Relaxed structures from a DFT study of a C vacancy near the interface of SiO2 on the polar faces of 4H-SiC

They can include metastable forms and reference structures, such as a clean host or a free molecule. Learned potentials proposed many of the starting structures, and made any amorphous part.

A periodic cell (C90H8O63Si120, charge -2), relaxed in r2SCAN:
281
Lattice="11.0972 0 0 -0.4268 11.089 0 -0.8096 0.6209 25.9901" pbc="T T T"
C 4.121 4.612 0.41
C 3.206 7.691 0.549
C 4.968 1.651 0.632
C 7.999 1.055 0.741
C 6.178 6.867 0.683
C 8.304 9.033 0.702
C 2.346 10.587 0.743
C 10.877 0.123 0.767
C 1.914 2.401 0.763
C 10.068 3.074 0.806
C 7.082 3.904 0.762
C 1.065 5.334 0.767
C 9.241 6.085 0.839
C 0.215 8.304 0.805
C 5.337 9.836 0.764
Si 3.656 2.915 1.227
Si 2.918 5.901 1.174
Si 6.632 2.193 1.343
Si 5.75 5.122 1.285
Si 4.886 8.102 1.329
Si 1.928 8.837 1.335
Si 7.055 10.329 1.274
Si 1.487 0.683 1.383
Si 0.671 3.62 1.416
Si 8.774 4.335 1.404
Si 7.873 7.319 1.353
Si 10.009 9.505 1.383
Si 4.066 11.056 1.356
Si 9.667 1.384 1.507
Si -0.151 6.6 1.466
C 6.62 2.146 3.231
C 3.649 2.836 3.155
C 5.653 5.093 3.154
C 7.876 7.311 3.231
C 4.812 8.037 3.181
C 1.892 8.89 3.225
C 7.031 10.295 3.191
C 4.05 11.034 3.235
C 1.469 0.696 3.262
C 9.623 1.399 3.34
C 0.686 3.665 3.289
C 8.746 4.377 3.276
C -0.131 6.588 3.315
C 10 9.527 3.262
Si 3.859 6.173 3.575
Si 6.177 0.426 3.846
Si 3.199 1.168 3.845
Si 5.311 3.387 3.813
Si 7.359 5.595 3.83
Si 6.525 8.519 3.811
Si 3.612 9.3 3.836
Si 0.241 1.939 3.922
Si 8.311 2.645 3.883
Si 2.484 4.156 3.898
Si 10.484 4.873 3.902
Si 1.638 7.145 3.931
Si 9.604 7.797 3.886
Si 0.615 10.057 3.873
Si 8.72 10.749 3.892
C 5.293 3.371 5.735
C 7.404 5.593 5.737
C 4.378 6.321 5.718
C 6.554 8.551 5.725
C 6.158 0.415 5.75
C 3.175 1.164 5.763
C 0.186 1.9 5.804
C 8.286 2.633 5.772
C 2.321 4.089 5.82
C 10.433 4.857 5.79
C 1.453 7.103 5.831
C 9.56 7.807 5.775
C 3.585 9.302 5.753
C 0.603 10.04 5.78
C 8.705 10.751 5.78
Si 5.663 5.125 6.316
Si 7.831 7.321 6.342
Si 4.834 8.02 6.325
Si 1.471 0.673 6.399
Si 9.563 1.394 6.378
Si 6.567 2.14 6.363
Si 3.599 2.881 6.4
Si 0.625 3.623 6.401
Si 8.703 4.37 6.359
Si 2.739 5.842 6.402
Si -0.238 6.591 6.389
Si 1.888 8.809 6.405
Si 9.994 9.531 6.391
Si 6.989 10.261 6.376
Si 4.023 11.014 6.377
C 5.699 5.107 8.241
C 7.836 7.329 8.238
C 1.462 0.673 8.303
C 9.557 1.39 8.263
C 6.564 2.125 8.262
C 3.601 2.877 8.311
C 0.613 3.626 8.289
C 8.705 4.359 8.255
C 2.725 5.838 8.32
C -0.244 6.581 8.276
C 4.859 8.059 8.262
C 1.889 8.809 8.306
C 9.991 9.535 8.29
C 6.993 10.274 8.285
C 4.018 11.018 8.292
Si 6.964 3.861 8.83
Si 9.133 6.114 8.832
Si 7.852 0.913 8.906
Si 4.868 1.647 8.94
Si 1.89 2.403 8.93
Si 10.011 3.107 8.856
Si 4.011 4.609 8.92
Si 1.025 5.346 8.926
Si 6.133 6.826 8.875
Si 3.167 7.564 8.92
Si 0.178 8.302 8.907
Si 8.273 9.041 8.896
Si 5.285 9.772 8.91
Si 2.316 10.527 8.923
Si -0.683 11.266 8.907
C 10.023 3.093 10.727
C 6.961 3.846 10.696
C 9.134 6.118 10.691
C 7.857 0.919 10.832
C 1.886 2.409 10.848
C 4.016 4.607 10.842
C 1.024 5.342 10.845
C 6.142 6.827 10.792
C 3.17 7.569 10.84
C 0.171 8.296 10.809
C 8.274 9.043 10.805
C 5.289 9.781 10.833
C 2.308 10.528 10.821
C -0.688 11.273 10.812
C 4.862 1.646 10.882
Si 8.705 4.353 11.112
Si 1.451 0.675 11.419
Si 5.748 5.091 11.394
Si -0.284 6.561 11.407
Si 7.855 7.298 11.393
Si 1.876 8.8 11.427
Si 9.991 9.542 11.404
Si 6.998 10.276 11.441
Si 9.564 1.423 11.455
Si 6.586 2.162 11.452
Si 3.582 2.899 11.503
Si 0.579 3.62 11.464
Si 2.741 5.843 11.462
Si 4.879 8.058 11.464
Si 4.004 10.996 11.483
C 8.715 4.338 12.841
C 1.455 0.675 13.285
C 5.794 5.079 13.286
C -0.309 6.534 13.319
C 7.877 7.271 13.301
C 1.855 8.796 13.311
C 9.993 9.558 13.283
C 7 10.277 13.34
C 9.562 1.451 13.449
C 6.599 2.174 13.397
C 0.542 3.624 13.43
C 2.761 5.858 13.378
C 4.897 8.053 13.421
C 4 10.978 13.415
C 3.562 2.917 13.477
Si 7.613 5.438 13.813
Si 8.333 2.878 13.896
Si 10.172 4.792 13.867
Si 4.532 6.297 13.933
Si 1.398 7.071 13.91
Si 9.572 7.814 13.862
Si 0.595 10.043 13.9
Si 8.706 10.777 13.942
Si 6.15 0.425 13.97
Si 3.144 1.145 13.972
Si 0.203 1.872 14.006
Si 5.327 3.41 13.972
Si 2.227 4.192 14.049
Si 6.638 8.525 13.974
Si 3.536 9.215 14.039
C 8.696 4.407 15.167
H 1.238 7.146 15.359
O 9.514 7.947 15.499
O 6.046 0.426 15.592
O 2.943 1.024 15.609
O 5.487 3.619 15.612
O 4.768 6.162 15.571
O 6.963 8.566 15.615
O 0.651 10.209 15.553
O 8.71 10.522 15.581
O 0.412 1.658 15.675
O 1.981 4.473 15.673
O 3.308 8.944 15.665
Si 8.462 9.01 16.143
Si 1.517 0.542 16.233
H 8.676 4.449 16.253
Si 5.166 4.911 16.532
Si 6.209 0.742 17.149
H 10.382 1.74 17.077
Si 2.381 5.128 17.105
O 2.423 6.745 17.114
Si 3.068 8.239 17.117
O 7.432 1.782 17.325
O 3.863 4.571 17.43
O 4.87 1.447 17.746
O 6.259 5.275 17.663
O 8.731 8.959 17.713
O 4.537 8.162 17.779
O 1.22 11.5 17.835
O 10.002 1.529 17.943
O 6.068 10.401 17.875
O 2.094 9.102 18.082
O 1.473 4.568 18.321
Si 8.597 2.151 18.386
O 8.713 3.774 18.517
Si 5.56 9.058 18.636
O 8.932 6.48 18.707
Si 8.373 7.987 18.949
Si 1.47 10.322 18.949
Si 4.535 2.204 19.144
O 6.76 8.061 19.058
O 2.971 2.585 19.261
Si 5.867 5.029 19.259
O 5.467 3.474 19.414
Si 8.692 5.071 19.491
Si 1.864 3.691 19.644
O 0.044 10.007 19.627
H 4.822 5.927 19.736
O 8.159 1.451 19.777
O 4.81 9.541 19.965
O 7.215 5.217 20.139
O 0.509 2.989 20.188
O 2.483 10.667 20.187
O 4.948 1.152 20.289
O 9.029 8.591 20.28
O 9.794 4.866 20.644
Si 4.043 10.755 20.684
O 2.436 4.641 20.847
Si 10.088 9.689 20.815
Si 8.667 1.165 21.284
Si -0.517 3.604 21.303
O 9.258 10.99 21.297
O 9.517 2.478 21.727
O 1.064 6.689 21.718
O -0.214 9.02 22.047
O 7.344 0.925 22.193
Si 1.675 5.247 22.159
O 4.541 10.647 22.214
O 0.43 4.217 22.48
Si 0.24 7.643 22.746
Si 5.635 11.502 23.078
O 10.021 6.806 23.215
O 2.586 5.493 23.457
O 5.225 1.532 23.836
O 1.231 7.953 23.974
O 4.205 3.698 24.141
O 8.91 4.483 24.116
O 3.998 8.242 24.229
O 9.808 2.053 24.322
O 5.112 6.024 24.251
O 6.732 8.244 24.275
O 2.418 10.182 24.267
O 8.741 10.396 24.33
O 6.202 10.636 24.291
O 0.026 11.262 24.323
O 2.633 1.64 24.36
Si 9.666 5.9 24.51
Si 3.743 5.162 24.567
Si 4.104 2.229 24.748
Si 2.501 8.628 24.729
Si 5.354 7.531 24.814
Si 7.36 9.667 24.848
Si 1.529 11.359 24.897
Si 9.664 11.645 24.901
Si 8.854 3.147 25.073
O 7.498 2.157 25.325
O -0.008 5.71 25.3
O 8.616 6.784 25.375
H 1.004 3.046 25.661
H 6.317 4.503 25.658
H -0.627 8.863 25.701
H 4.494 10.48 25.663

A periodic cell (C90H8O63Si120, charge -1, net moment 1 μB), relaxed in r2SCAN:
281
Lattice="11.0972 0 0 -0.4268 11.089 0 -0.8096 0.6209 25.9901" pbc="T T T"
C 4.089 4.646 0.432
C 3.208 7.684 0.539
C 7.966 1.066 0.737
C 4.929 1.674 0.652
C 1.011 5.311 0.67
C 6.171 6.886 0.679
C 8.294 9.042 0.699
C 2.331 10.569 0.747
C 10.862 0.123 0.763
C 1.893 2.395 0.765
C 10.023 3.07 0.779
C 7.039 3.917 0.777
C 9.211 6.08 0.811
C 0.209 8.294 0.795
C 5.321 9.854 0.773
Si 2.799 5.906 1.106
Si 3.617 2.96 1.234
Si 6.596 2.204 1.349
Si 5.725 5.154 1.276
Si 7.873 7.33 1.343
Si 4.888 8.116 1.305
Si 1.931 8.804 1.331
Si 7.049 10.343 1.267
Si 1.475 0.669 1.378
Si 0.625 3.605 1.378
Si 8.745 4.335 1.387
Si -0.174 6.578 1.422
Si 10.009 9.501 1.372
Si 4.039 11.073 1.356
Si 9.643 1.382 1.491
C 6.575 2.179 3.238
C 3.57 3.023 3.174
C 5.687 5.15 3.183
C 7.903 7.324 3.228
C 4.92 8.131 3.195
C 1.96 8.703 3.221
C 7.051 10.331 3.188
C 4.028 11.08 3.237
C 1.481 0.645 3.26
C 9.598 1.386 3.327
C 0.58 3.583 3.261
C 8.713 4.364 3.261
C -0.164 6.532 3.275
C 10.026 9.51 3.254
Si 5.279 3.432 3.842
Si 7.418 5.612 3.846
Si 4.393 6.427 3.793
Si 6.62 8.587 3.824
Si 3.617 9.318 3.848
Si 6.172 0.447 3.853
Si 3.171 1.236 3.852
Si 0.21 1.878 3.914
Si 8.29 2.639 3.885
Si 2.213 4.272 3.918
Si 10.432 4.833 3.883
Si 1.672 6.792 3.865
Si 9.637 7.782 3.873
Si 0.662 9.962 3.867
Si 8.745 10.748 3.889
C 7.444 5.596 5.744
C 4.463 6.349 5.742
C 6.603 8.566 5.731
C 6.177 0.42 5.752
C 3.19 1.175 5.761
C 0.203 1.886 5.796
C 8.299 2.63 5.771
C 5.309 3.389 5.75
C 2.333 4.098 5.816
C 10.447 4.84 5.773
C 1.511 7.053 5.778
C 9.602 7.796 5.764
C 3.62 9.304 5.754
C 0.64 10.013 5.769
C 8.736 10.748 5.777
Si 1.489 0.659 6.394
Si 9.583 1.39 6.383
Si 6.585 2.143 6.373
Si 3.612 2.886 6.405
Si 0.636 3.614 6.404
Si 8.732 4.36 6.369
Si 5.731 5.119 6.36
Si 2.772 5.834 6.413
Si -0.196 6.568 6.368
Si 7.877 7.326 6.353
Si 4.894 8.066 6.366
Si 1.922 8.777 6.38
Si 10.026 9.521 6.388
Si 7.024 10.277 6.388
Si 4.042 11.024 6.381
C 7.871 7.33 8.239
C 1.486 0.665 8.294
C 9.582 1.389 8.263
C 6.587 2.126 8.265
C 3.624 2.879 8.309
C 0.64 3.621 8.284
C 8.734 4.355 8.256
C 5.733 5.11 8.255
C 2.772 5.837 8.313
C -0.206 6.575 8.257
C 4.895 8.065 8.273
C 1.919 8.794 8.286
C 10.021 9.531 8.282
C 7.022 10.279 8.288
C 4.042 11.02 8.289
Si 6.997 3.857 8.844
Si 9.17 6.111 8.832
Si 7.879 0.916 8.916
Si 4.891 1.648 8.947
Si 1.915 2.397 8.931
Si 10.039 3.103 8.862
Si 4.043 4.604 8.933
Si 1.059 5.342 8.922
Si 6.171 6.831 8.89
Si 3.198 7.565 8.926
Si 0.209 8.296 8.901
Si 8.305 9.044 8.902
Si 5.315 9.783 8.922
Si 2.339 10.518 8.916
Si -0.657 11.262 8.908
C 10.052 3.092 10.727
C 6.99 3.846 10.701
C 9.166 6.117 10.687
C 7.883 0.92 10.834
C 1.912 2.406 10.844
C 4.046 4.606 10.844
C 1.056 5.34 10.837
C 6.172 6.828 10.796
C 3.2 7.568 10.837
C 0.2 8.293 10.8
C 8.302 9.043 10.804
C 5.316 9.783 10.834
C 2.333 10.523 10.813
C -0.662 11.272 10.807
C 4.888 1.646 10.882
Si 8.736 4.353 11.117
Si 1.478 0.672 11.419
Si 5.778 5.091 11.403
Si -0.253 6.56 11.408
Si 7.887 7.298 11.398
Si 1.902 8.798 11.428
Si 10.02 9.54 11.404
Si 7.026 10.277 11.447
Si 9.591 1.422 11.461
Si 6.611 2.161 11.461
Si 3.607 2.897 11.51
Si 0.607 3.619 11.466
Si 2.77 5.842 11.466
Si 4.908 8.059 11.472
Si 4.027 10.995 11.487
C 8.742 4.339 12.843
C 1.481 0.675 13.281
C 5.821 5.079 13.289
C -0.281 6.533 13.316
C 7.905 7.271 13.301
C 1.882 8.795 13.308
C 10.02 9.557 13.28
C 7.025 10.278 13.341
C 9.588 1.45 13.446
C 6.625 2.175 13.4
C 0.569 3.623 13.425
C 2.787 5.857 13.377
C 4.923 8.053 13.422
C 4.024 10.977 13.413
C 3.588 2.917 13.478
Si 7.641 5.438 13.817
Si 8.36 2.878 13.899
Si 10.2 4.792 13.869
Si 4.558 6.297 13.939
Si 1.424 7.072 13.911
Si 9.6 7.814 13.864
Si 0.622 10.043 13.9
Si 8.733 10.776 13.943
Si 6.173 0.425 13.975
Si 3.168 1.144 13.975
Si 0.23 1.872 14.007
Si 5.352 3.41 13.978
Si 6.666 8.526 13.977
Si 3.56 9.214 14.045
Si 2.252 4.192 14.053
C 8.725 4.406 15.169
H 1.263 7.147 15.358
O 9.541 7.948 15.498
O 6.058 0.426 15.594
O 2.964 1.024 15.609
O 5.51 3.621 15.614
O 4.79 6.162 15.572
O 6.99 8.565 15.615
O 0.674 10.21 15.551
O 8.737 10.521 15.58
O 0.434 1.659 15.672
O 1.998 4.476 15.673
O 3.328 8.942 15.666
Si 8.488 9.01 16.146
Si 1.537 0.544 16.235
H 8.705 4.447 16.255
Si 5.185 4.912 16.537
H 10.396 1.743 17.1
Si 2.397 5.129 17.108
O 2.44 6.746 17.113
Si 3.079 8.242 17.123
Si 6.22 0.744 17.153
O 7.445 1.783 17.319
O 3.879 4.569 17.429
O 6.275 5.279 17.668
O 8.753 8.962 17.715
O 4.883 1.454 17.75
O 4.543 8.171 17.793
O 1.232 11.505 17.837
O 6.078 10.404 17.878
O 10.009 1.523 17.96
O 2.092 9.103 18.079
O 1.489 4.57 18.324
Si 8.601 2.151 18.389
O 8.722 3.774 18.516
Si 5.575 9.062 18.644
O 8.946 6.48 18.702
Si 8.389 7.987 18.947
Si 1.477 10.325 18.951
Si 4.551 2.21 19.15
O 6.776 8.062 19.054
O 2.988 2.594 19.275
Si 5.883 5.035 19.264
O 5.484 3.479 19.421
Si 8.704 5.074 19.486
O 0.053 10.023 19.64
Si 1.876 3.696 19.651
H 4.835 5.932 19.74
O 8.148 1.457 19.779
O 4.84 9.547 19.983
O 7.23 5.224 20.143
O 0.522 2.987 20.192
O 2.5 10.664 20.183
O 4.963 1.157 20.293
O 9.046 8.587 20.28
O 9.807 4.866 20.639
Si 4.056 10.76 20.684
Si 10.088 9.698 20.817
O 2.431 4.653 20.86
Si 8.658 1.171 21.284
Si -0.513 3.6 21.296
O 9.241 10.989 21.302
O 9.52 2.477 21.723
O 1.042 6.696 21.732
O -0.22 9.037 22.061
O 7.339 0.945 22.21
Si 1.657 5.254 22.164
O 4.533 10.662 22.225
O 0.42 4.217 22.486
Si 0.204 7.645 22.748
Si 5.623 11.523 23.083
O 9.963 6.82 23.186
O 2.563 5.514 23.47
O 5.202 1.544 23.854
O 1.184 7.94 24.001
O 8.81 4.471 24.076
O 4.168 3.712 24.169
O 3.978 8.239 24.213
O 9.758 2.05 24.317
O 5.1 6.026 24.267
O 6.711 8.261 24.266
O 2.393 10.172 24.258
O 8.728 10.394 24.327
O 6.184 10.658 24.307
O 0.008 11.274 24.323
O 2.613 1.636 24.377
Si 9.586 5.882 24.45
Si 3.717 5.183 24.571
Si 2.478 8.619 24.71
Si 4.077 2.238 24.759
Si 5.339 7.542 24.798
Si 7.343 9.68 24.84
Si 1.51 11.35 24.895
Si 9.643 11.649 24.892
Si 8.794 3.146 25.046
O -0.099 5.62 25.229
O 7.437 2.171 25.324
O 8.563 6.772 25.348
H 0.999 3.026 25.66
H 6.258 4.521 25.673
H -0.622 8.866 25.69
H 4.477 10.5 25.671

A periodic cell (C90H8O63Si120, charge -1, net moment 1 μB), relaxed in r2SCAN:
281
Lattice="11.0972 0 0 -0.4268 11.089 0 -0.8096 0.6209 25.9901" pbc="T T T"
C 4.091 4.57 0.413
C 4.934 1.596 0.623
C 0.929 5.244 0.585
C 7.947 1.005 0.74
C 1.888 2.353 0.737
C 6.147 6.829 0.697
C 3.141 7.528 0.674
C 8.267 9.002 0.703
C 10.845 0.091 0.756
C 9.994 3.024 0.757
C 7.025 3.865 0.78
C 9.171 6.043 0.806
C 0.176 8.264 0.801
C 5.283 9.761 0.797
C 2.31 10.509 0.768
Si 2.692 5.651 1.119
Si 3.635 2.881 1.205
Si 6.588 2.15 1.345
Si 0.598 3.566 1.341
Si 5.717 5.101 1.288
Si 7.016 10.289 1.275
Si 1.461 0.639 1.37
Si 8.731 4.296 1.385
Si -0.212 6.546 1.402
Si 7.842 7.296 1.354
Si 4.844 8.022 1.352
Si 1.891 8.754 1.367
Si 9.98 9.479 1.375
Si 4.026 11.013 1.359
Si 9.626 1.348 1.486
C 3.628 2.969 3.12
C 1.474 0.672 3.249
C 6.595 2.146 3.233
C 0.641 3.667 3.213
C 5.735 5.112 3.195
C 7.867 7.32 3.236
C 4.846 8.037 3.237
C 7.027 10.303 3.195
C 4.022 11.047 3.241
C 9.617 1.401 3.322
C 8.732 4.355 3.258
C -0.234 6.572 3.271
C 1.908 8.751 3.253
C 10.001 9.524 3.257
Si 2.414 4.5 3.566
Si 3.177 1.241 3.836
Si 5.308 3.398 3.826
Si 7.436 5.595 3.85
Si 6.574 8.557 3.841
Si 6.164 0.43 3.855
Si 0.243 1.945 3.895
Si 8.301 2.635 3.88
Si 10.449 4.849 3.869
Si 4.419 6.293 3.921
Si 9.581 7.806 3.879
Si 3.595 9.3 3.873
Si 0.625 10.019 3.88
Si 8.73 10.761 3.891
Si 1.491 7 3.95
C 3.185 1.209 5.747
C 5.32 3.403 5.737
C 2.357 4.198 5.688
C 7.446 5.609 5.749
C 6.591 8.583 5.744
C 6.17 0.433 5.754
C 0.212 1.932 5.778
C 8.3 2.647 5.766
C 10.444 4.873 5.76
C 4.482 6.372 5.808
C 1.472 7.113 5.826
C 9.583 7.824 5.77
C 3.605 9.322 5.773
C 0.623 10.055 5.778
C 8.729 10.775 5.777
Si 3.6 2.951 6.345
Si 0.673 3.675 6.341
Si 1.486 0.702 6.388
Si 9.592 1.421 6.373
Si 6.586 2.158 6.37
Si 8.736 4.377 6.366
Si 5.741 5.126 6.381
Si 2.764 5.867 6.405
Si -0.227 6.597 6.39
Si 7.865 7.342 6.363
Si 4.892 8.094 6.395
Si 1.902 8.829 6.411
Si 10.013 9.55 6.395
Si 7.019 10.298 6.391
Si 4.032 11.055 6.382
C 0.652 3.657 8.247
C 7.863 7.352 8.247
C 1.483 0.698 8.29
C 9.585 1.415 8.255
C 6.586 2.149 8.261
C 3.616 2.917 8.275
C 8.735 4.378 8.253
C 5.736 5.128 8.267
C 2.763 5.871 8.31
C -0.22 6.601 8.269
C 4.89 8.095 8.292
C 1.909 8.828 8.303
C 10.014 9.557 8.287
C 7.018 10.303 8.291
C 4.035 11.049 8.289
Si 10.05 3.132 8.844
Si 6.999 3.876 8.847
Si 9.16 6.132 8.839
Si 7.88 0.942 8.912
Si 4.882 1.682 8.93
Si 1.915 2.431 8.914
Si 4.036 4.631 8.925
Si 1.056 5.368 8.918
Si 6.166 6.853 8.899
Si 3.191 7.593 8.932
Si 0.199 8.323 8.91
Si 8.299 9.067 8.906
Si 5.311 9.814 8.929
Si 2.333 10.553 8.922
Si -0.659 11.29 8.905
C 10.056 3.117 10.715
C 6.99 3.867 10.703
C 9.16 6.139 10.692
C 7.883 0.944 10.832
C 1.911 2.432 10.834
C 4.041 4.63 10.839
C 1.052 5.364 10.835
C 6.168 6.851 10.802
C 3.195 7.592 10.842
C 0.194 8.317 10.806
C 8.297 9.066 10.808
C 5.312 9.81 10.839
C 2.329 10.55 10.816
C -0.664 11.296 10.806
C 4.883 1.674 10.872
Si 8.736 4.373 11.115
Si 1.475 0.7 11.417
Si 5.774 5.112 11.402
Si -0.257 6.582 11.409
Si 7.883 7.32 11.402
Si 1.898 8.823 11.431
Si 10.015 9.565 11.406
Si 7.024 10.302 11.449
Si 9.591 1.447 11.456
Si 6.608 2.183 11.457
Si 3.603 2.922 11.505
Si 0.607 3.642 11.462
Si 2.766 5.865 11.466
Si 4.904 8.084 11.476
Si 4.023 11.023 11.486
C 8.742 4.356 12.842
C 1.477 0.698 13.28
C 5.818 5.098 13.288
C -0.284 6.553 13.316
C 7.902 7.29 13.303
C 1.879 8.817 13.309
C 10.017 9.579 13.281
C 7.023 10.299 13.344
C 9.586 1.471 13.446
C 6.621 2.193 13.398
C 0.567 3.644 13.423
C 2.785 5.878 13.377
C 4.921 8.074 13.425
C 4.02 11 13.413
C 3.584 2.938 13.475
Si 7.639 5.456 13.816
Si 8.357 2.897 13.897
Si 10.198 4.811 13.868
Si 4.556 6.316 13.94
Si 1.422 7.092 13.912
Si 9.598 7.835 13.864
Si 0.618 10.065 13.899
Si 8.731 10.797 13.947
Si 6.169 0.445 13.975
Si 3.164 1.166 13.977
Si 0.227 1.893 14.007
Si 5.349 3.429 13.975
Si 6.664 8.546 13.98
Si 3.557 9.235 14.045
Si 2.25 4.212 14.051
C 8.721 4.425 15.168
H 1.261 7.168 15.359
O 9.542 7.967 15.498
O 0.67 10.229 15.55
O 6.05 0.442 15.593
O 2.958 1.044 15.612
O 5.507 3.635 15.613
O 4.79 6.177 15.574
O 6.99 8.583 15.617
O 8.735 10.539 15.583
O 0.431 1.677 15.673
O 1.997 4.489 15.672
O 3.326 8.957 15.666
Si 8.488 9.027 16.149
Si 1.532 0.56 16.239
H 8.701 4.465 16.254
Si 5.183 4.924 16.537
H 10.391 1.752 17.09
Si 2.396 5.138 17.108
O 2.438 6.755 17.111
Si 3.08 8.25 17.119
Si 6.217 0.748 17.154
O 7.437 1.791 17.321
O 3.878 4.58 17.429
O 6.274 5.286 17.67
O 8.757 8.965 17.718
O 4.879 1.442 17.766
O 4.546 8.174 17.786
O 1.221 11.508 17.841
O 10.005 1.522 17.948
O 6.087 10.403 17.866
O 2.097 9.11 18.077
O 1.489 4.576 18.324
Si 8.599 2.146 18.388
O 8.719 3.768 18.525
Si 5.58 9.065 18.635
O 8.947 6.476 18.701
Si 8.392 7.984 18.946
Si 1.476 10.325 18.952
O 6.779 8.064 19.051
Si 4.552 2.21 19.161
O 2.99 2.603 19.28
Si 5.883 5.035 19.265
O 5.491 3.477 19.418
Si 8.703 5.072 19.49
Si 1.872 3.7 19.65
H 4.832 5.926 19.744
O 0.064 10.002 19.658
O 8.152 1.432 19.772
O 4.843 9.556 19.97
O 7.229 5.227 20.145
O 0.519 2.982 20.182
O 2.499 10.669 20.181
O 4.958 1.162 20.314
O 9.049 8.575 20.283
O 9.806 4.86 20.643
Si 4.053 10.757 20.683
Si -1.002 9.677 20.831
O 2.415 4.659 20.863
Si 8.664 1.148 21.276
Si -0.518 3.586 21.29
O 9.258 10.976 21.306
O 9.513 2.464 21.712
O 1 6.675 21.765
O -0.236 9.01 22.09
O 7.348 0.897 22.2
Si 1.64 5.239 22.176
O 4.524 10.632 22.226
O 0.412 4.187 22.491
Si 0.136 7.602 22.777
Si 5.625 11.495 23.071
O 9.861 6.792 23.151
O 2.555 5.507 23.475
O 5.226 1.552 23.804
O 4.079 3.643 24.139
O 8.719 4.423 24.057
O 1.075 7.843 24.08
O 9.727 2.007 24.301
O 5.117 5.949 24.269
O 3.883 8.09 24.289
O 6.638 8.239 24.268
O 8.698 10.35 24.332
O 6.157 10.639 24.315
O -0.011 11.227 24.333
O 2.64 1.496 24.354
Si 9.478 5.848 24.412
O 2.337 10.019 24.355
Si 3.712 5.13 24.559
Si 4.073 2.167 24.732
Si 5.303 7.471 24.821
Si 2.39 8.465 24.809
Si 7.304 9.645 24.844
Si 1.49 11.256 24.917
Si 9.619 11.609 24.887
Si 8.753 3.097 25.031
O -0.201 5.592 25.165
O 7.413 2.103 25.325
O 8.48 6.74 25.337
H 0.997 2.978 25.631
H 6.244 4.48 25.675
H -0.636 8.86 25.695
H 4.439 10.388 25.694
